Relaxed structures from a DFT study of a vacancy of N at the 180° domain wall on (21-30) in wurtzite AlN

They can include metastable forms and reference structures, such as a clean host or a free molecule. Learned potentials proposed many of the starting structures, and made any amorphous part.

The defect with the wall at one place (Al108N107, charge +1), relaxed in r2SCAN+rVV10:
215
Lattice="9.8285 0 0 0 8.3758 0 -0.0001 2.9919 28.0527" pbc="T T T"
N 2.592 0.243 0.378
N 7.506 0.243 0.378
Al 4.516 0.256 0.384
Al 9.431 0.256 0.384
N 0.135 2.026 0.725
Al 2.059 2.012 0.727
N 5.049 2.026 0.725
Al 6.973 2.012 0.726
N 2.59 5.635 1.419
Al 4.518 5.639 1.426
N 7.504 5.635 1.419
Al 9.432 5.639 1.426
N 0.148 7.424 1.746
Al 2.043 7.418 1.735
N 5.062 7.425 1.747
Al 6.957 7.417 1.735
N 2.603 2.64 2.437
Al 4.501 2.639 2.43
N 7.518 2.64 2.437
Al 9.415 2.639 2.429
N 0.147 4.429 2.783
Al 2.045 4.432 2.773
N 5.061 4.429 2.784
Al 6.959 4.432 2.772
N 2.601 8.023 3.471
Al 4.502 8.025 3.471
N 7.515 8.023 3.47
Al 9.417 8.025 3.47
N 0.144 1.442 3.818
Al 2.047 1.44 3.813
N 5.058 1.442 3.818
Al 6.961 1.44 3.812
N 2.601 5.029 4.51
Al 4.503 5.029 4.506
N 7.515 5.029 4.508
Al 9.417 5.029 4.504
Al 2.048 6.824 4.844
Al 6.961 6.824 4.842
N 0.144 6.824 4.852
N 5.058 6.824 4.853
N 2.601 2.039 5.546
Al 4.504 2.039 5.538
N 7.516 2.039 5.545
Al 9.418 2.039 5.536
N 0.144 3.833 5.891
Al 2.047 3.833 5.882
N 5.058 3.833 5.893
Al 6.961 3.833 5.88
N 2.601 7.423 6.582
Al 4.504 7.423 6.572
N 7.516 7.422 6.579
Al 9.418 7.423 6.569
N 0.144 0.841 6.926
Al 2.047 0.84 6.917
N 5.058 0.841 6.927
Al 6.96 0.84 6.914
N 2.6 4.432 7.621
Al 4.504 4.432 7.611
N 7.515 4.431 7.618
Al 9.419 4.431 7.607
Al 2.047 6.226 7.949
Al 6.957 6.226 7.944
N 0.145 6.227 7.961
N 5.056 6.227 7.965
Al 4.502 1.44 8.642
Al 9.417 1.44 8.638
N 2.599 1.437 8.657
N 7.515 1.437 8.653
N 0.144 3.233 9.001
Al 2.046 3.23 8.983
N 5.055 3.234 9.004
Al 6.956 3.229 8.978
N 2.603 6.826 9.695
Al 4.502 6.824 9.685
N 7.516 6.828 9.685
Al 9.411 6.829 9.669
N 0.146 8.616 10.035
Al 2.045 8.618 10.031
N 5.057 8.617 10.037
Al 6.952 8.617 10.023
N 2.605 3.832 10.729
Al 4.503 3.837 10.725
N 7.518 3.83 10.719
Al 9.408 3.835 10.71
N 0.127 5.619 11.043
Al 2.062 5.612 11.03
Al 6.977 5.614 11.02
N 5.051 5.623 11.059
Al 4.515 9.242 11.736
N 7.502 9.227 11.744
Al 9.42 9.242 11.723
N 2.587 9.232 11.755
N 0.127 2.638 12.088
Al 2.058 2.629 12.076
N 5.053 2.637 12.1
Al 6.974 2.623 12.066
Al 5.156 6.236 12.848
N 7.106 6.221 12.848
Al 0.223 6.282 12.796
N 2.125 6.224 12.865
Al 2.694 8.001 13.202
N 4.619 8.001 13.195
Al 7.596 8.01 13.199
N 9.522 8.016 13.206
Al 0.214 3.196 13.885
Al 5.154 3.245 13.895
N 7.108 3.245 13.885
N 2.126 3.26 13.899
Al 2.708 5.029 14.211
N 4.608 5.032 14.215
Al 7.588 5.025 14.205
Al 0.258 8.622 14.908
N 2.151 8.63 14.91
Al 5.161 8.623 14.903
N 7.06 8.626 14.908
N 4.606 2.043 15.246
Al 2.705 2.049 15.257
Al 7.615 2.037 15.263
N 9.514 2.037 15.263
N 2.14 5.632 15.937
Al 5.168 5.633 15.948
N 7.092 5.627 15.93
Al 0.269 5.665 16.05
Al 2.714 7.437 16.298
N 4.614 7.422 16.286
Al 7.613 7.435 16.297
N 9.519 7.433 16.289
Al 0.256 2.633 16.997
N 2.153 2.639 16.98
Al 5.162 2.636 16.989
N 7.064 2.637 16.979
Al 2.713 4.427 17.338
N 4.614 4.437 17.316
Al 7.613 4.425 17.338
N 9.52 4.428 17.328
Al 0.252 8.033 18.041
N 2.151 8.023 18.013
Al 5.164 8.023 18.027
N 7.067 8.021 18.013
Al 2.709 9.818 18.374
N 4.609 9.817 18.358
Al 7.616 9.817 18.374
N 9.521 9.82 18.362
N 2.152 5.031 19.048
N 7.066 5.031 19.047
Al 0.252 5.032 19.081
Al 5.163 5.033 19.063
Al 2.708 6.826 19.409
N 4.609 6.826 19.395
Al 7.618 6.825 19.409
N 9.523 6.826 19.396
Al 0.249 10.415 20.104
N 2.151 10.415 20.088
Al 5.162 10.415 20.1
N 7.065 10.415 20.088
Al 2.707 3.833 20.444
N 4.608 3.835 20.43
Al 7.617 3.833 20.444
N 9.52 3.833 20.434
Al 0.248 7.425 21.139
N 2.15 7.423 21.123
Al 5.162 7.424 21.135
N 7.065 7.423 21.123
Al 2.705 9.218 21.48
N 4.607 9.219 21.469
Al 7.618 9.218 21.48
N 9.521 9.218 21.47
Al 0.247 4.432 22.174
N 2.15 4.432 22.158
Al 5.161 4.432 22.17
N 7.064 4.432 22.159
Al 2.705 6.226 22.514
N 4.607 6.226 22.505
Al 7.618 6.226 22.514
N 9.521 6.226 22.505
Al 0.246 9.816 23.209
N 2.15 9.816 23.198
Al 5.16 9.816 23.207
N 7.064 9.816 23.198
Al 2.705 3.235 23.547
N 4.607 3.236 23.541
Al 7.619 3.235 23.547
N 9.521 3.236 23.542
Al 0.247 6.825 24.24
N 2.15 6.822 24.232
Al 5.162 6.825 24.239
N 7.064 6.822 24.233
Al 2.706 8.616 24.581
N 4.607 8.618 24.58
Al 7.62 8.616 24.581
N 9.522 8.618 24.58
Al 0.249 3.832 25.279
N 2.147 3.836 25.267
Al 5.163 3.832 25.279
N 7.061 3.836 25.267
Al 2.707 5.626 25.622
N 4.605 5.625 25.613
Al 7.621 5.626 25.622
N 9.519 5.625 25.613
Al 0.251 9.223 26.317
N 2.146 9.216 26.304
Al 5.165 9.223 26.316
N 7.06 9.216 26.304
Al 2.69 11.002 26.626
N 4.618 11.006 26.631
Al 7.604 11.002 26.625
N 9.533 11.005 26.631
N 2.159 6.238 27.326
N 7.073 6.239 27.326
Al 0.235 6.252 27.325
Al 5.149 6.252 27.325
Al 2.692 8.009 27.668
N 4.616 8.022 27.673
Al 7.606 8.009 27.667
N 9.53 8.021 27.673

The defect with the wall at one place (Al108N107, charge +1), relaxed in r2SCAN+rVV10:
215
Lattice="9.8285 0 0 0 8.3758 0 -0.0001 2.9919 28.0527" pbc="T T T"
N 2.593 0.243 0.378
N 7.507 0.243 0.378
Al 4.517 0.256 0.384
Al 9.431 0.256 0.384
N 0.135 2.026 0.726
Al 2.06 2.012 0.727
N 5.049 2.026 0.726
Al 6.974 2.012 0.727
N 2.59 5.635 1.42
Al 4.518 5.639 1.426
N 7.504 5.635 1.42
Al 9.433 5.639 1.426
N 0.148 7.425 1.747
Al 2.043 7.418 1.736
N 5.063 7.425 1.748
Al 6.957 7.417 1.736
N 2.604 2.64 2.438
Al 4.501 2.639 2.43
N 7.518 2.64 2.438
Al 9.416 2.639 2.43
N 0.147 4.429 2.784
Al 2.046 4.433 2.773
N 5.061 4.429 2.785
Al 6.96 4.432 2.773
N 2.601 8.023 3.472
Al 4.503 8.025 3.471
N 7.515 8.022 3.472
Al 9.417 8.025 3.471
N 0.144 1.442 3.819
Al 2.047 1.44 3.814
N 5.059 1.442 3.82
Al 6.961 1.439 3.814
N 2.602 5.029 4.51
Al 4.504 5.03 4.506
N 7.516 5.029 4.51
Al 9.418 5.029 4.505
Al 2.049 6.824 4.845
Al 6.963 6.824 4.845
N 0.145 6.824 4.854
N 5.059 6.825 4.855
N 2.602 2.039 5.548
Al 4.505 2.039 5.539
N 7.516 2.038 5.548
Al 9.419 2.039 5.538
N 0.145 3.833 5.893
Al 2.048 3.833 5.882
N 5.059 3.833 5.893
Al 6.962 3.833 5.881
N 2.602 7.423 6.583
Al 4.505 7.424 6.574
N 7.517 7.422 6.584
Al 9.42 7.424 6.571
N 0.145 0.841 6.929
Al 2.048 0.841 6.918
N 5.059 0.842 6.93
Al 6.962 0.841 6.917
N 2.602 4.432 7.62
Al 4.505 4.431 7.61
N 7.517 4.431 7.619
Al 9.42 4.431 7.607
N 0.146 6.226 7.964
Al 2.05 6.226 7.953
N 5.06 6.226 7.966
Al 6.961 6.224 7.951
Al 4.505 1.44 8.646
Al 9.42 1.441 8.644
N 2.601 1.44 8.658
N 7.517 1.438 8.658
N 0.146 3.236 9.002
Al 2.049 3.235 8.986
N 5.058 3.236 9.003
Al 6.959 3.233 8.981
N 2.602 6.823 9.695
Al 4.505 6.827 9.678
N 7.519 6.82 9.697
Al 9.42 6.831 9.667
N 0.145 8.619 10.041
Al 2.049 8.619 10.024
N 5.057 8.618 10.04
Al 6.957 8.615 10.02
N 2.605 3.837 10.729
Al 4.505 3.83 10.722
N 7.519 3.834 10.723
Al 9.414 3.829 10.712
N 0.151 5.622 11.068
Al 2.053 5.626 11.064
N 5.066 5.626 11.077
Al 6.958 5.616 11.054
N 2.603 9.224 11.768
Al 4.5 9.222 11.761
N 7.522 9.209 11.763
Al 9.412 9.225 11.754
N 0.124 2.636 12.092
Al 2.058 2.635 12.074
N 5.053 2.628 12.093
Al 6.977 2.62 12.061
Al 9.425 6.294 12.716
N 2.584 6.238 12.789
N 7.537 6.225 12.8
Al 4.509 6.256 12.768
N 0.136 8.022 13.132
Al 2.068 8.017 13.123
N 5.055 8.016 13.127
Al 6.973 8.021 13.126
Al 0.21 3.224 13.888
Al 5.149 3.237 13.886
N 7.099 3.234 13.88
N 2.129 3.258 13.896
Al 2.709 5.009 14.237
N 4.643 5.019 14.228
Al 7.498 5.011 14.228
Al 0.238 8.632 14.938
N 2.16 8.634 14.926
Al 5.144 8.629 14.936
N 7.076 8.629 14.927
N 4.601 2.044 15.247
Al 2.704 2.042 15.255
Al 7.619 2.031 15.261
N 9.512 2.043 15.26
N 2.134 5.632 15.932
N 7.079 5.631 15.94
Al 0.255 5.647 16.012
Al 5.161 5.633 15.952
Al 2.707 7.436 16.29
N 4.605 7.418 16.288
Al 7.615 7.436 16.293
N 9.515 7.421 16.285
Al 0.254 2.635 16.997
N 2.151 2.64 16.978
Al 5.16 2.639 16.99
N 7.062 2.639 16.976
Al 2.707 4.427 17.339
N 4.608 4.438 17.32
Al 7.613 4.424 17.341
N 9.517 4.43 17.324
Al 0.25 8.026 18.038
N 2.149 8.02 18.011
Al 5.162 8.021 18.029
N 7.065 8.019 18.012
Al 2.705 9.816 18.371
N 4.607 9.816 18.356
Al 7.614 9.816 18.371
N 9.519 9.816 18.358
N 2.149 5.031 19.047
N 7.064 5.03 19.048
Al 0.249 5.032 19.075
Al 5.161 5.032 19.064
Al 2.706 6.826 19.407
N 4.607 6.825 19.396
Al 7.617 6.825 19.408
N 9.521 6.824 19.395
Al 0.247 10.414 20.101
N 2.15 10.414 20.085
Al 5.161 10.414 20.098
N 7.064 10.414 20.086
Al 2.705 3.832 20.442
N 4.607 3.833 20.43
Al 7.617 3.832 20.443
N 9.52 3.832 20.431
Al 0.247 7.424 21.137
N 2.15 7.423 21.122
Al 5.162 7.424 21.135
N 7.064 7.423 21.122
Al 2.704 9.217 21.478
N 4.607 9.218 21.468
Al 7.618 9.217 21.479
N 9.521 9.218 21.468
Al 0.247 4.431 22.171
N 2.15 4.431 22.157
Al 5.161 4.431 22.169
N 7.064 4.431 22.158
Al 2.705 6.225 22.513
N 4.607 6.226 22.504
Al 7.618 6.225 22.513
N 9.521 6.225 22.504
Al 0.246 9.816 23.207
N 2.15 9.816 23.196
Al 5.161 9.816 23.206
N 7.064 9.816 23.197
Al 2.706 3.235 23.546
N 4.607 3.236 23.541
Al 7.619 3.235 23.546
N 9.521 3.236 23.541
Al 0.248 6.825 24.238
N 2.15 6.822 24.232
Al 5.162 6.825 24.238
N 7.065 6.822 24.232
Al 2.706 8.615 24.58
N 4.608 8.618 24.579
Al 7.62 8.615 24.58
N 9.522 8.618 24.579
Al 0.249 3.832 25.278
N 2.148 3.836 25.266
Al 5.163 3.832 25.278
N 7.062 3.836 25.267
Al 2.708 5.625 25.622
N 4.605 5.625 25.613
Al 7.622 5.625 25.622
N 9.52 5.625 25.613
Al 0.252 9.223 26.316
N 2.146 9.216 26.304
Al 5.166 9.223 26.316
N 7.061 9.216 26.304
Al 2.691 11.002 26.625
N 4.619 11.006 26.631
Al 7.605 11.002 26.625
N 9.533 11.005 26.631
N 2.16 6.238 27.326
N 7.074 6.238 27.326
Al 0.235 6.252 27.325
Al 5.149 6.252 27.325
Al 2.692 8.009 27.667
N 4.616 8.022 27.673
Al 7.606 8.009 27.667
N 9.531 8.021 27.673

The defect with the wall at one place (Al108N107, charge +1), relaxed in r2SCAN+rVV10:
215
Lattice="9.8285 0 0 0 8.3758 0 -0.0001 2.9919 28.0527" pbc="T T T"
N 2.595 0.243 0.38
N 7.509 0.243 0.38
Al 4.519 0.256 0.386
Al 9.434 0.256 0.386
N 0.138 2.026 0.727
Al 2.063 2.013 0.728
N 5.052 2.026 0.727
Al 6.977 2.013 0.728
N 2.594 5.635 1.421
Al 4.522 5.639 1.427
N 7.508 5.635 1.421
Al 9.436 5.639 1.427
N 0.153 7.425 1.748
Al 2.047 7.418 1.737
N 5.067 7.425 1.748
Al 6.961 7.418 1.738
N 2.608 2.64 2.439
Al 4.506 2.64 2.431
N 7.523 2.64 2.439
Al 9.42 2.64 2.431
N 0.152 4.429 2.785
Al 2.051 4.433 2.775
N 5.066 4.429 2.785
Al 6.965 4.433 2.775
N 2.607 8.023 3.473
Al 4.508 8.025 3.473
N 7.521 8.023 3.473
Al 9.423 8.025 3.472
N 0.151 1.443 3.82
Al 2.053 1.44 3.815
N 5.065 1.443 3.82
Al 6.967 1.44 3.815
N 2.608 5.029 4.511
Al 4.51 5.03 4.507
N 7.523 5.029 4.511
Al 9.424 5.03 4.506
Al 2.055 6.825 4.846
Al 6.969 6.825 4.846
N 0.152 6.825 4.855
N 5.066 6.825 4.856
N 2.609 2.039 5.547
Al 4.512 2.04 5.54
N 7.524 2.039 5.548
Al 9.426 2.04 5.539
N 0.153 3.834 5.894
Al 2.056 3.834 5.883
N 5.067 3.834 5.894
Al 6.969 3.834 5.883
N 2.61 7.423 6.583
Al 4.513 7.424 6.574
N 7.524 7.423 6.584
Al 9.427 7.424 6.572
N 0.153 0.842 6.929
Al 2.056 0.842 6.917
N 5.067 0.842 6.929
Al 6.969 0.842 6.918
N 2.61 4.432 7.621
Al 4.513 4.433 7.611
N 7.524 4.432 7.621
Al 9.427 4.432 7.608
N 0.154 6.227 7.966
Al 2.057 6.226 7.952
N 5.067 6.227 7.968
Al 6.969 6.226 7.953
Al 4.513 1.44 8.645
Al 9.427 1.441 8.642
N 2.61 1.44 8.656
N 7.525 1.44 8.657
N 0.154 3.235 9.002
Al 2.058 3.233 8.987
N 5.067 3.235 9.004
Al 6.968 3.234 8.987
N 2.609 6.825 9.696
Al 4.514 6.827 9.682
N 7.525 6.825 9.698
Al 9.425 6.831 9.672
N 0.153 8.621 10.04
Al 2.057 8.621 10.023
N 5.066 8.622 10.04
Al 6.966 8.623 10.024
N 2.612 3.831 10.729
Al 4.515 3.832 10.717
N 7.523 3.832 10.728
Al 9.422 3.83 10.708
N 0.155 5.623 11.073
Al 2.058 5.62 11.051
N 5.064 5.628 11.081
Al 6.964 5.622 11.055
N 2.612 9.222 11.765
Al 4.513 9.216 11.759
N 7.527 9.224 11.767
Al 9.421 9.219 11.752
N 0.159 2.638 12.105
Al 2.056 2.634 12.094
N 5.069 2.635 12.117
Al 6.969 2.641 12.104
Al 9.417 6.269 12.745
N 2.594 6.225 12.802
Al 4.509 6.236 12.796
N 7.54 6.221 12.81
N 0.142 8.014 13.128
Al 2.072 8.023 13.116
N 5.052 8.011 13.127
Al 6.98 8.021 13.119
N 2.57 3.246 13.825
Al 9.459 3.237 13.808
Al 4.52 3.25 13.816
N 7.541 3.272 13.82
Al 2.167 5.022 14.17
N 5.03 5.029 14.17
Al 6.961 5.022 14.161
Al 0.241 8.633 14.933
N 2.16 8.62 14.924
Al 5.152 8.632 14.931
N 7.079 8.63 14.923
Al 2.693 2.009 15.287
N 4.614 2.028 15.267
Al 7.612 2.023 15.282
N 9.542 2.033 15.271
N 2.13 5.631 15.943
Al 5.158 5.642 15.984
N 7.085 5.638 15.958
Al 0.241 5.66 16.052
Al 2.711 7.433 16.29
N 4.601 7.421 16.289
Al 7.614 7.428 16.29
N 9.515 7.428 16.288
Al 0.253 2.635 16.993
N 2.147 2.639 16.984
Al 5.163 2.639 16.984
N 7.061 2.645 16.979
Al 2.706 4.421 17.339
N 4.599 4.434 17.322
Al 7.611 4.433 17.334
N 9.514 4.426 17.331
Al 0.247 8.032 18.042
N 2.147 8.02 18.01
Al 5.162 8.026 18.031
N 7.064 8.024 18.012
Al 2.706 9.814 18.378
N 4.606 9.819 18.359
Al 7.613 9.818 18.374
N 9.518 9.82 18.361
N 2.146 5.03 19.046
Al 0.246 5.031 19.082
Al 5.159 5.032 19.068
N 7.061 5.03 19.05
Al 2.703 6.826 19.408
N 4.605 6.826 19.396
Al 7.613 6.827 19.407
N 9.518 6.825 19.395
Al 0.244 10.415 20.104
N 2.147 10.414 20.088
Al 5.159 10.415 20.1
N 7.061 10.415 20.088
Al 2.703 3.832 20.445
N 4.604 3.834 20.432
Al 7.613 3.833 20.445
N 9.517 3.833 20.436
Al 0.244 7.425 21.138
N 2.147 7.423 21.122
Al 5.159 7.424 21.136
N 7.062 7.423 21.123
Al 2.702 9.217 21.481
N 4.604 9.219 21.47
Al 7.615 9.218 21.48
N 9.518 9.218 21.471
Al 0.244 4.432 22.174
N 2.147 4.432 22.159
Al 5.159 4.432 22.171
N 7.061 4.432 22.16
Al 2.702 6.226 22.515
N 4.604 6.226 22.506
Al 7.616 6.226 22.515
N 9.519 6.226 22.506
Al 0.244 9.816 23.209
N 2.148 9.816 23.198
Al 5.159 9.817 23.208
N 7.062 9.816 23.198
Al 2.704 3.235 23.548
N 4.605 3.236 23.543
Al 7.617 3.235 23.548
N 9.519 3.236 23.544
Al 0.246 6.825 24.24
N 2.149 6.822 24.233
Al 5.161 6.825 24.24
N 7.063 6.822 24.233
Al 2.705 8.616 24.582
N 4.607 8.618 24.581
Al 7.619 8.616 24.582
N 9.521 8.618 24.581
Al 0.248 3.832 25.28
N 2.147 3.836 25.268
Al 5.163 3.832 25.28
N 7.061 3.836 25.269
Al 2.707 5.626 25.623
N 4.605 5.625 25.615
Al 7.621 5.626 25.623
N 9.519 5.625 25.615
Al 0.252 9.223 26.318
N 2.146 9.216 26.305
Al 5.166 9.223 26.317
N 7.061 9.216 26.305
Al 2.691 11.002 26.627
N 4.619 11.006 26.633
Al 7.605 11.002 26.627
N 9.533 11.005 26.633
N 2.161 6.239 27.327
N 7.075 6.239 27.327
Al 0.236 6.252 27.326
Al 5.15 6.252 27.326
Al 2.693 8.009 27.669
N 4.618 8.022 27.674
Al 7.608 8.009 27.669
N 9.532 8.022 27.674

The defect with the wall at one place (Al108N107, charge +1), relaxed in r2SCAN+rVV10:
215
Lattice="9.8285 0 0 0 8.3758 0 -0.0001 2.9919 28.0527" pbc="T T T"
N 2.595 0.244 0.379
N 7.509 0.244 0.38
Al 4.519 0.256 0.386
Al 9.434 0.256 0.386
N 0.138 2.026 0.727
Al 2.062 2.013 0.728
N 5.052 2.026 0.727
Al 6.976 2.013 0.728
N 2.593 5.636 1.421
Al 4.521 5.639 1.427
N 7.507 5.636 1.421
Al 9.436 5.639 1.427
N 0.152 7.425 1.748
Al 2.046 7.418 1.737
N 5.066 7.425 1.748
Al 6.961 7.418 1.737
N 2.607 2.64 2.439
Al 4.505 2.64 2.431
N 7.521 2.64 2.439
Al 9.419 2.64 2.431
N 0.151 4.429 2.785
Al 2.049 4.433 2.775
N 5.065 4.43 2.785
Al 6.963 4.433 2.775
N 2.605 8.023 3.473
Al 4.507 8.026 3.472
N 7.519 8.023 3.473
Al 9.421 8.026 3.472
N 0.148 1.443 3.82
Al 2.051 1.44 3.815
N 5.063 1.443 3.82
Al 6.965 1.44 3.815
N 2.606 5.029 4.511
Al 4.508 5.03 4.507
N 7.52 5.029 4.511
Al 9.422 5.03 4.507
Al 2.053 6.825 4.846
Al 6.967 6.825 4.846
N 0.149 6.825 4.855
N 5.063 6.825 4.855
N 2.607 2.04 5.548
Al 4.509 2.04 5.539
N 7.521 2.039 5.548
Al 9.424 2.04 5.539
N 0.15 3.834 5.894
Al 2.053 3.834 5.883
N 5.064 3.834 5.894
Al 6.967 3.834 5.883
N 2.607 7.424 6.583
Al 4.51 7.424 6.573
N 7.521 7.423 6.584
Al 9.424 7.424 6.573
N 0.15 0.842 6.93
Al 2.053 0.842 6.918
N 5.064 0.843 6.929
Al 6.967 0.842 6.918
N 2.607 4.432 7.621
Al 4.51 4.433 7.61
N 7.522 4.432 7.622
Al 9.424 4.432 7.609
N 0.151 6.227 7.966
Al 2.054 6.227 7.952
N 5.064 6.227 7.966
Al 6.966 6.226 7.953
Al 4.51 1.441 8.645
Al 9.424 1.442 8.643
N 2.607 1.441 8.657
N 7.522 1.44 8.658
N 0.151 3.236 9.004
Al 2.054 3.235 8.988
N 5.064 3.236 9.004
Al 6.966 3.234 8.987
N 2.607 6.825 9.694
Al 4.511 6.827 9.679
N 7.522 6.825 9.696
Al 9.422 6.831 9.673
N 0.15 8.62 10.04
Al 2.055 8.62 10.025
N 5.063 8.62 10.039
Al 6.965 8.621 10.026
N 2.608 3.834 10.731
Al 4.512 3.833 10.718
N 7.521 3.834 10.73
Al 9.42 3.832 10.713
N 0.152 5.626 11.076
Al 2.055 5.625 11.053
N 5.064 5.631 11.076
Al 6.965 5.625 11.056
Al 9.42 9.218 11.748
N 2.605 9.218 11.767
Al 4.51 9.218 11.753
N 7.522 9.218 11.769
N 0.152 2.642 12.113
Al 2.055 2.635 12.091
N 5.063 2.636 12.114
Al 6.964 2.636 12.094
N 2.597 6.233 12.798
Al 4.514 6.234 12.788
N 7.535 6.223 12.81
Al 9.419 6.256 12.758
N 0.153 8.016 13.149
Al 2.052 8.032 13.147
N 5.066 8.017 13.144
Al 6.962 8.029 13.15
N 2.599 3.233 13.836
Al 4.512 3.226 13.838
Al 9.419 3.203 13.83
N 7.535 3.251 13.838
Al 2.213 5.026 14.167
N 5.017 5.026 14.167
Al 6.958 5.024 14.156
N 2.594 8.635 14.855
Al 4.522 8.643 14.854
N 7.512 8.639 14.856
Al 9.43 8.646 14.855
N 0.141 2.046 15.201
Al 2.067 2.025 15.209
N 5.054 2.039 15.2
Al 6.977 2.031 15.208
N 2.136 5.623 15.938
Al 5.157 5.644 15.981
N 7.079 5.63 15.953
Al 0.245 5.657 16.026
Al 2.693 7.414 16.316
N 4.612 7.407 16.306
Al 7.6 7.404 16.315
N 9.533 7.413 16.302
Al 0.235 2.644 17.022
N 2.161 2.643 17.001
Al 5.149 2.647 17.018
N 7.078 2.647 17.001
Al 2.71 4.415 17.339
N 4.599 4.436 17.323
Al 7.616 4.427 17.33
N 9.516 4.433 17.324
Al 0.25 8.028 18.034
N 2.145 8.022 18.014
Al 5.164 8.024 18.026
N 7.063 8.025 18.015
Al 2.708 9.816 18.372
N 4.605 9.814 18.362
Al 7.617 9.819 18.37
N 9.517 9.815 18.363
N 2.148 5.033 19.045
N 7.065 5.032 19.048
Al 0.248 5.036 19.078
Al 5.163 5.036 19.069
Al 2.707 6.825 19.412
N 4.607 6.828 19.398
Al 7.616 6.826 19.41
N 9.52 6.828 19.397
Al 0.248 10.414 20.105
N 2.149 10.413 20.088
Al 5.163 10.414 20.104
N 7.064 10.414 20.088
Al 2.704 3.832 20.443
N 4.607 3.834 20.43
Al 7.616 3.833 20.442
N 9.52 3.833 20.431
Al 0.247 7.425 21.138
N 2.149 7.424 21.124
Al 5.162 7.425 21.137
N 7.064 7.424 21.125
Al 2.704 9.218 21.481
N 4.607 9.219 21.471
Al 7.618 9.219 21.481
N 9.521 9.218 21.472
Al 0.247 4.432 22.172
N 2.149 4.432 22.158
Al 5.161 4.432 22.171
N 7.064 4.432 22.159
Al 2.705 6.226 22.515
N 4.607 6.226 22.506
Al 7.618 6.226 22.515
N 9.521 6.226 22.506
Al 0.247 9.817 23.21
N 2.15 9.817 23.199
Al 5.161 9.817 23.209
N 7.065 9.817 23.199
Al 2.706 3.236 23.547
N 4.607 3.237 23.542
Al 7.62 3.236 23.547
N 9.522 3.236 23.543
Al 0.248 6.825 24.24
N 2.151 6.823 24.233
Al 5.162 6.825 24.24
N 7.065 6.823 24.234
Al 2.707 8.616 24.582
N 4.609 8.618 24.581
Al 7.621 8.616 24.582
N 9.523 8.618 24.581
Al 0.25 3.833 25.28
N 2.148 3.836 25.268
Al 5.164 3.833 25.28
N 7.063 3.836 25.268
Al 2.709 5.626 25.623
N 4.606 5.625 25.615
Al 7.623 5.626 25.623
N 9.52 5.625 25.615
Al 0.253 9.223 26.318
N 2.147 9.216 26.306
Al 5.167 9.223 26.318
N 7.062 9.216 26.306
Al 2.692 11.002 26.627
N 4.62 11.006 26.632
Al 7.606 11.002 26.627
N 9.535 11.006 26.633
N 2.161 6.239 27.327
N 7.076 6.239 27.327
Al 0.237 6.253 27.326
Al 5.151 6.253 27.326
Al 2.694 8.01 27.669
N 4.618 8.022 27.674
Al 7.608 8.01 27.669
N 9.533 8.022 27.674
